Relaxed structures: amorphous La50Sc50 oxynitride with 5% N

A learned potential made each cell by melting and quenching, and DFT then relaxed it at 0 K.

A cell of the glass, with its volume free (La20N3O57Sc21), relaxed in r2SCAN+rVV10:
101
Lattice="11.4565 0 0 0 11.4565 0 0 0 11.4565" pbc="T T T"
Sc 0.227 3.484 0.052
O 9.245 5.814 0.117
La 1.445 9.354 0.508
O 1.206 1.762 0.605
Sc 10.891 0.581 0.669
N 9.975 2.462 0.73
O 3.813 9.211 0.854
O 6.351 10.72 0.948
La 4.447 7.033 0.956
O 9.316 10.742 1.005
O 0.82 5.054 1.122
Sc 7.835 9.212 1.147
La 5.011 2.868 1.449
Sc 10.759 6.622 1.421
La 7.599 5.625 1.77
O 3.717 0.437 1.957
O 0.622 11.043 2.017
O 9.103 7.9 2.134
La 7.894 0.841 2.249
Sc 1.922 1.237 2.449
N 6.257 7.827 2.396
O 0.427 8.187 2.43
O 7.933 3.239 2.618
O 9.861 5.231 2.637
O 2.842 6.353 2.679
Sc 9.988 3.197 2.841
O 5.519 4.832 2.778
O 3.178 2.937 2.862
La 5.08 10.066 2.918
Sc 1.842 4.511 3.061
O 0.552 2.872 3.248
La 10.388 9.93 3.332
O 7.83 10.105 3.296
O 5.882 1.636 3.355
O 9.833 1.045 3.572
Sc 1.665 7.497 3.796
Sc 7.775 8.139 3.859
O 3.206 8.811 4
O 0.526 5.807 4.185
La 4.851 6.536 4.161
Sc 4.128 1.467 4.351
O 7.83 6.016 4.43
O 2.131 0.727 4.486
Sc 9.912 5.819 4.544
La 6.986 3.535 4.757
O 9.697 3.821 4.978
O 2.884 4.997 5.017
O 9.646 8.085 4.963
O 4.462 11.042 5.039
Sc 2.519 10.248 5.22
La 0.024 1.599 5.283
O 6.277 8.239 5.27
O 0.402 10.039 5.372
O 4.742 2.573 5.841
O 5.659 5.312 6.064
Sc 1.208 5.523 6.125
O 1.552 7.568 6.075
Sc 11.07 8.36 6.389
Sc 4.069 4.311 6.467
O 0.774 3.562 6.706
O 10.589 6.16 6.688
La 7.42 6.729 6.81
La 5.608 9.806 6.785
O 6.659 0.299 7.002
O 7.724 3.192 7.02
O 10.143 1.403 7.142
O 3.161 9.62 7.063
Sc 8.198 1.378 7.459
La 9.962 3.985 7.455
Sc 3.093 7.633 7.695
O 2.521 5.548 7.776
O 7.637 8.686 8.036
O 5.138 7.449 8.122
Sc 2.076 3.183 8.245
O 10.724 9.138 8.186
La 4.884 1.341 8.276
O 4.176 3.526 8.341
N 2.471 1.213 8.403
La 1.452 10.443 8.609
O 8.074 5.474 8.734
O 2.196 8.108 9.33
O 8.245 1.314 9.443
La 5.528 5.182 9.547
O 5.378 10.294 9.479
La 9.24 10.556 9.53
Sc 6.347 8.537 9.583
O 10.79 4.404 9.731
La 9.569 6.998 9.734
O 1.8 3.408 10.148
La 1.613 5.913 10.174
O 11.308 11.02 10.426
Sc 2.504 1.456 10.54
La 8.583 3.42 10.558
O 2.599 10.899 10.616
O 8.193 8.832 10.651
O 4.5 1.486 10.756
O 6.143 7.01 10.84
O 3.713 5.477 10.883
O 0.037 7.483 11.153
Sc 4.599 10.884 11.279
O 6.526 4.046 11.402

A cell of the glass, with its volume free (La21N3O57Sc20), relaxed in r2SCAN+rVV10:
101
Lattice="11.4584 0 0 0 11.4584 0 0 0 11.4584" pbc="T T T"
O 2.619 0.534 0.049
Sc 6.452 2.371 0.002
O 2.164 3.241 0.072
O 11.383 1.457 0.319
Sc 3.194 4.993 0.281
O 10.453 7.004 0.58
O 5.182 0.923 0.691
O 9.294 4.236 0.888
O 7.81 1.15 1.031
Sc 3.589 2.18 1.032
La 0.105 3.812 0.99
O 1.67 6.102 1.12
O 4.406 6.36 1.126
O 4.788 9.315 1.067
O 9.218 10.043 1.139
O 1.348 8.867 1.282
N 7.16 6.607 1.835
La 6.63 10.752 1.784
O 6.494 3.252 1.864
Sc 9.092 5.997 1.895
La 1.503 11.263 1.98
Sc 5.658 5.018 2.141
O 3.787 3.974 2.169
Sc 0.252 7.358 2.228
La 3.361 7.962 2.63
La 8.619 2.659 2.706
O 2.802 1.597 2.795
O 11.114 2.649 2.963
O 11.341 5.495 3.012
Sc 9.574 9.906 3.091
O 9.747 7.723 3.184
O 9.028 0.434 3.492
O 11.393 10.643 3.693
O 5.919 0.135 3.833
La 1.809 4.041 3.755
O 8.841 5.127 3.835
O 2.781 10.003 3.777
O 7.773 9.667 4.049
La 4.971 2.269 4.066
O 5.822 4.961 4.124
La 7.264 7.413 4.079
O 0.769 7.901 4.224
O 2.734 6.17 4.338
O 5.008 7.872 4.402
Sc 10.41 6.315 4.623
La 10.965 1.261 4.88
O 7.498 2.283 4.935
Sc 7.684 0.169 4.996
Sc 1.168 9.804 5.051
O 3.576 3.668 5.409
Sc 4.355 5.608 5.372
La 4.694 10.041 5.398
O 0.924 2.915 5.553
La 7.634 4.458 5.765
O 4.043 0.964 5.858
Sc 1.756 7.137 5.889
O 8.873 6.816 6.046
O 1.259 0.154 6.216
O 9.368 0.368 6.369
O 0.159 6.004 6.377
Sc 2.411 2.066 6.477
O 2.765 8.974 6.488
O 6.589 0.009 6.802
O 5.865 5.609 6.783
N 0.099 9.059 6.912
O 3.133 6.236 7.108
Sc 10.42 7.472 7.405
Sc 4.94 0.95 7.689
O 5.725 2.744 7.712
N 5.582 9.004 7.698
Sc 10.167 10.513 7.712
O 8.726 4.071 7.751
La 7.945 1.864 7.946
La 7.068 7.208 7.934
Sc 1.711 10.295 7.912
O 2.287 3.298 8.134
Sc 3.884 7.93 8.112
O 8.974 8.816 8.247
O 3.06 0.411 8.485
Sc 1.009 4.925 8.465
La 4.424 4.504 8.596
Sc 6.989 10.304 8.645
O 0.157 11.089 9.043
O 8.772 11.336 9.009
O 11.114 6.608 9.112
O 5.051 6.689 9.308
O 5.903 0.373 9.393
O 2.688 9.014 9.379
O 11.393 3.778 9.688
La 1.355 1.693 9.846
O 2.354 5.636 9.847
La 9.23 4.682 9.913
O 7.988 6.699 10.083
O 8.08 2.567 10.175
O 7.068 9.481 10.576
La 4.215 10.687 10.582
La 1.25 7.52 10.664
La 9.235 8.526 10.697
O 4.856 3.703 10.961
La 9.462 0.583 11.1
La 5.977 7.471 11.36

A cell of the glass, with its volume free (La20N3O57Sc21), relaxed in r2SCAN+rVV10:
101
Lattice="11.3975 0 0 0 11.3975 0 0 0 11.3975" pbc="T T T"
O 9.36 2.925 0.04
O 5.185 8.949 0.022
O 0.738 2.302 0.119
O 2.514 8.138 0.086
Sc 7.552 1.487 0.174
Sc 4.699 4.151 0.412
O 8.699 9.686 0.448
O 6.476 3.128 0.596
O 5.745 5.925 0.633
Sc 0.83 0.267 0.659
Sc 3.58 9.723 0.989
O 3.646 2.514 1.136
O 0.525 9.63 1.105
O 11.304 4.562 1.422
La 7.837 4.847 1.417
O 2.997 5.175 1.365
La 1.002 6.844 1.426
O 10.13 7.624 1.379
Sc 1.908 3.476 1.465
Sc 10.53 2.534 1.627
La 6.739 9.897 1.768
O 10.468 0.54 1.88
Sc 9.986 9.633 2.032
O 7.377 0.843 2.07
O 1.945 0.167 2.321
N 4.669 10.771 2.452
La 5.201 1.62 2.743
La 4.767 6.489 2.727
O 9.134 3.177 2.872
N 2.83 8.274 2.912
Sc 1.432 9.731 2.991
O 1.023 2.777 3.123
O 6.304 4.734 3.153
O 8.492 10.052 3.533
O 5.908 8.413 3.598
O 11.126 9.034 3.775
Sc 1.736 1.046 4.035
La 8.756 1.081 4.048
O 0.58 6.285 4.008
Sc 4.28 9.597 4.107
La 10.827 4.284 4.224
O 9.163 5.954 4.26
O 3.48 1.849 4.697
O 3.524 5.736 4.667
Sc 2.21 7.303 4.708
O 6.677 1.948 4.778
O 2.11 10.447 4.818
Sc 10.424 7.306 5.024
O 11.38 0.664 5.124
La 7.341 4.387 5.17
La 7.367 9.16 5.46
O 9.23 3.064 5.619
Sc 0.1 9.987 5.623
O 5.326 10.469 5.603
O 3.696 8.258 5.708
La 2.853 3.86 5.769
O 0.866 8.039 6.089
O 7.038 6.841 6.233
O 9.731 8.989 6.247
O 0.546 3.384 6.341
La 5.171 1.171 6.444
O 5.136 3.976 6.677
La 4.81 6.584 6.809
O 10.23 5.802 6.929
Sc 0.596 1.335 7.004
O 7.747 11.192 7.237
Sc 10.099 3.771 7.322
La 3.08 9.815 7.29
O 0.618 10.699 7.434
O 2.559 5.55 7.613
O 2.402 1.943 7.785
O 10.205 1.556 7.923
Sc 8.043 1.625 8.039
O 8.049 3.843 7.978
La 0.645 6.941 8.162
La 8.15 6.417 8.284
O 4.98 8.429 8.389
O 4.49 11.213 8.411
La 9.833 10.285 8.501
O 6.141 1.904 8.556
Sc 5.84 3.898 8.582
O 5.994 5.883 8.824
O 2.215 8.457 8.897
La 2.01 3.907 9.144
O 10.955 3.634 9.227
O 8.225 8.578 9.204
La 6.336 10.08 9.349
O 8.579 0.846 9.826
O 10.945 8.454 9.762
N 4.199 3.78 9.916
Sc 10.448 1.75 10.012
La 4.085 1.264 10.167
La 4.276 7.157 10.23
O 11.326 11.325 10.205
O 0.873 5.73 10.392
Sc 1.278 9.388 10.4
O 9.032 5.968 10.643
Sc 10.603 4.745 10.869
Sc 9.373 8.008 10.966
O 2.58 10.925 11.039
O 5.996 0.311 11.081

A cell of the glass, with its volume free (La21N3O57Sc20), relaxed in r2SCAN+rVV10:
101
Lattice="11.4719 0 0 0 11.4719 0 0 0 11.4719" pbc="T T T"
O 9.421 8.267 0.12
La 1.754 5.291 0.192
O 3.53 7.495 0.26
La 3.816 2.507 0.4
La 4.298 10.257 0.465
O 5.567 0.846 0.561
Sc 5.255 6.59 0.615
O 2.447 0.591 0.686
La 8.944 1.913 0.768
O 4.144 4.829 0.757
La 8.851 5.779 0.753
La 7.873 9.647 1.169
Sc 0.736 1.558 1.39
La 11.465 8.793 1.575
O 1.822 3.31 1.746
O 2.348 9.476 1.761
O 8.31 3.857 2.005
O 0.169 11.178 2.161
O 7.508 7.425 2.34
O 8.223 0.391 2.404
O 1.733 6.526 2.363
Sc 3.158 7.861 2.438
O 4.821 6.737 2.563
O 10.457 6.712 2.597
O 10.67 2.291 2.721
O 9.51 9.343 2.99
O 4.952 10.585 2.983
La 3.62 4.633 3.218
La 6.175 1.019 3.258
La 2.355 11.012 3.504
Sc 9.018 7.532 3.655
La 10.05 0.024 3.911
Sc 8.87 3.912 3.886
Sc 0.466 6.047 3.876
Sc 6.285 6.735 3.903
N 4.863 2.833 4.05
Sc 0.371 3.007 4.206
O 3.367 8.805 4.273
O 1.808 1.639 4.446
O 7.938 5.635 4.381
O 1.733 4.577 4.577
O 10.58 4.679 4.669
O 5.002 5.64 5.044
Sc 5.001 9.923 5.048
O 0.631 10.45 4.971
O 7.857 2.853 5.32
O 1.006 7.291 5.288
O 6.335 8.177 5.268
O 6.692 11.053 5.424
O 10.697 1.869 5.463
Sc 3.536 2.164 5.535
Sc 6.019 3.916 5.646
O 9.115 7.957 5.626
N 3.933 0.126 5.912
Sc 2.632 8.323 6.051
Sc 7.787 9.427 6.214
O 9.393 10.67 6.335
La 11.068 8.949 6.544
La 0.932 0.693 6.682
La 8.964 5.806 6.799
Sc 5.249 6.883 6.818
Sc 6.022 0.971 6.944
Sc 9.285 2.189 6.902
O 4.475 8.944 6.912
N 4.948 2.786 6.995
La 1.337 5.295 6.983
O 3.206 6.642 7.044
O 1.997 2.924 7.092
O 6.663 5.318 7.074
O 10.993 6.736 7.485
O 1.893 9.488 7.513
O 9.928 3.856 7.726
Sc 3.744 10.65 7.912
O 7.721 1.382 7.987
O 10.673 1.227 8.236
O 7.625 9.074 8.168
O 2.399 0.671 8.607
Sc 3.383 2.455 8.576
O 5.379 0.162 8.656
O 5.373 6.886 8.902
O 10.87 9.637 8.852
La 9.021 10.977 8.856
O 8.514 6.429 9.129
La 6.552 4.428 9.286
O 1.491 5.993 9.369
La 3.101 7.701 9.379
La 11.339 3.152 9.527
La 10.771 7.288 9.716
Sc 7.04 7.728 9.658
O 5.005 2.698 9.885
O 3.329 9.951 9.891
Sc 6.466 1.204 10.146
O 2.221 3.255 10.131
La 1.128 10.787 10.13
O 7.734 2.816 10.502
O 0.89 8.548 10.923
O 8.027 11.44 10.911
O 10.838 4.992 11.129
O 6.833 5.912 11.091
O 11.124 1.488 11.194
O 6.134 8.638 11.344

A cell of the glass, with its volume free (La20N3O57Sc21), relaxed in r2SCAN+rVV10:
101
Lattice="11.4088 0 0 0 11.4088 0 0 0 11.4088" pbc="T T T"
O 6.806 2.185 0.016
La 10.674 3.121 0.215
Sc 4.246 4.313 0.203
Sc 7.329 4.208 0.544
O 6.83 10.769 0.598
O 0.48 10.862 0.992
O 0.301 4.981 1.101
Sc 1.806 1.154 1.158
O 3.01 2.872 1.233
O 5.128 7.862 1.153
La 1.837 9.038 1.231
O 2.823 5.578 1.252
La 10.12 6.75 1.346
Sc 7.82 1.001 1.44
O 8.059 5.765 1.708
O 5.562 4.23 1.825
O 8.571 2.928 2.034
O 8.639 8.628 1.964
O 0.567 2.297 2.128
La 5.163 10.048 2.139
O 3.253 0.15 2.224
Sc 1.657 4.097 2.405
O 0.059 8.415 2.579
O 9.048 0.02 2.83
La 4.193 6.587 2.841
Sc 10.016 9.68 2.978
O 6.418 0.599 3.062
La 4.622 2.246 3.06
O 3.213 8.753 3.235
La 7.472 4.578 3.611
Sc 7.695 7.771 3.6
La 10.133 1.924 3.731
O 3.102 4.138 3.9
O 0.196 4.103 3.999
O 6.344 9.25 4.018
O 6.03 6.477 4.312
O 8.939 6.392 4.528
La 2.369 10.76 4.542
Sc 7.592 10.919 4.467
O 8.943 9.141 4.58
O 0.484 0.789 4.81
O 6.028 3.179 4.753
O 3.536 1.363 5.06
O 8.924 3.495 5.073
Sc 10.346 4.965 5.245
O 8.999 0.602 5.589
La 1.592 2.838 5.579
La 4.526 4.582 5.846
O 0.015 6.6 5.835
O 3.46 6.889 5.959
Sc 1.579 7.736 6.106
La 5.302 8.323 6.066
O 1.15 9.671 6.217
O 6.428 11.326 6.183
Sc 9.367 7.624 6.291
O 3.853 10.181 6.314
La 7.492 2.181 6.482
Sc 4.575 0.693 6.719
O 11.081 3.854 6.818
La 11 0.038 6.98
O 7.441 7.928 6.976
O 5.061 2.684 7.289
O 2.416 4.487 7.301
O 1.544 1.34 7.371
O 9.825 9.27 7.379
Sc 0.528 5.52 7.713
O 5.339 5.505 7.84
N 9.69 6.106 7.924
N 1.51 7.286 8.125
La 7.757 10.113 8.138
Sc 3.388 6.326 8.256
O 7.636 3.63 8.353
Sc 9.745 4.024 8.488
La 2.649 9.9 8.456
O 3.894 0.425 8.609
O 9.808 1.839 8.6
O 4.237 8.094 8.635
O 6.932 0.806 8.903
Sc 5.648 3.8 8.895
La 7.521 6.471 9.043
La 2.242 2.651 9.057
O 0.499 10.399 9.218
La 10.806 8.231 9.305
O 0.334 4.498 9.613
N 6.757 8.756 9.825
Sc 8.23 1.961 9.865
O 3.211 5.336 10.029
O 4.338 2.814 10.162
O 9.345 10.103 10.155
La 5.221 0.565 10.468
O 8.875 4.013 10.523
Sc 4.948 8.299 10.543
O 6.058 5.005 10.578
Sc 10.921 11.375 10.674
O 0.931 1.582 10.757
O 9.11 7.408 10.774
Sc 1.487 5.729 10.993
O 3.793 9.895 10.961
O 0.732 7.525 11.247
Sc 8.054 9.162 11.337
O 9.37 1.135 11.393

A cell of the glass, with its volume free (La21N3O57Sc20), relaxed in r2SCAN+rVV10:
101
Lattice="11.3927 0 0 0 11.3927 0 0 0 11.3927" pbc="T T T"
Sc 5.58 6.462 0.029
O 10.243 6.957 0.004
O 1.043 9.557 0.107
O 2.956 0.565 0.348
La 8.122 8.668 0.681
O 5.813 1.817 0.764
La 0.24 5.337 1.025
O 3.801 5.973 0.989
O 5.289 8.35 0.994
Sc 10.482 2.273 1.065
La 2.713 8.182 1.293
La 4.03 3.458 1.432
Sc 11.007 10.156 1.397
O 6.261 5.092 1.493
O 8.577 2.375 1.657
Sc 2.168 0.513 2.121
O 11.39 0.623 2.096
O 6.928 10.32 2.104
O 2.312 2.458 2.299
O 11.071 3.545 2.492
O 9.622 9.186 2.539
O 1.479 6.447 2.747
O 1.046 9.467 2.71
La 6.916 1.09 2.801
Sc 5.357 9.248 2.781
O 3.641 10.533 2.907
Sc 5.461 5.954 3.191
O 4.968 2.035 3.601
O 9.413 5.878 3.566
La 10.965 7.541 3.643
O 3.903 7.767 3.628
La 9.068 3.728 3.826
O 6.53 7.778 3.751
N 3.875 4.756 4.016
Sc 11.007 0.659 4.09
O 8.988 0.524 4.252
O 1.895 0.748 4.292
La 1.625 3.311 4.281
O 6.66 4.785 4.434
Sc 2.583 6.407 4.412
Sc 1.87 9.829 4.497
La 8.198 9.754 4.515
Sc 4.057 0.459 4.596
O 5.82 10.727 4.667
N 10.817 2.401 5.133
Sc 5.217 3.446 5.107
O 1.397 8.052 5.275
O 9.672 8.122 5.435
O 0.091 10.592 5.427
La 7.955 6.532 5.508
O 1.074 5.318 5.607
La 4.849 8.611 5.809
O 3.213 10.375 5.917
N 7.329 2.198 6.1
O 4.217 1.667 6.242
Sc 9.164 1.359 6.272
O 7.108 8.671 6.313
O 9.128 4.61 6.401
Sc 11.02 3.805 6.708
La 1.404 0.738 6.911
O 1.586 2.997 7.009
O 3.718 6.898 6.982
La 6.185 0.279 7.125
O 5.324 4.113 7.097
La 11.171 8.836 7.063
Sc 7.403 3.886 7.308
O 8.569 11.061 7.263
Sc 1.722 5.976 7.467
O 6.964 6.136 7.755
O 10.428 2.002 7.874
O 5.11 9.399 8.029
Sc 4.975 5.753 8.232
La 3.911 2.738 8.414
O 0.001 5.076 8.351
O 1.429 7.777 8.439
O 2.937 4.927 8.627
La 7.262 8.491 8.621
O 0.294 10.52 8.708
O 9.773 7.993 8.779
Sc 3.417 8.509 8.753
O 2.211 1.238 9.04
O 5.536 1.201 9.111
O 7.993 3.703 9.168
La 9.61 11.379 9.449
La 9.317 5.712 9.488
La 0.61 3.008 9.574
O 4.412 7.108 9.764
O 3.277 9.896 10.083
O 5.087 4.587 10.255
Sc 0.001 8.228 10.306
O 7.32 10.181 10.257
Sc 1.701 11.154 10.325
Sc 2.965 5.6 10.547
O 7.389 6.903 10.594
O 11.204 1.108 10.839
La 5.169 11.153 10.877
O 10.278 3.859 11.096
O 1.535 6.928 11.054
O 9.92 9.749 11.134
La 7.151 3.467 11.257
O 1.97 4.028 11.253
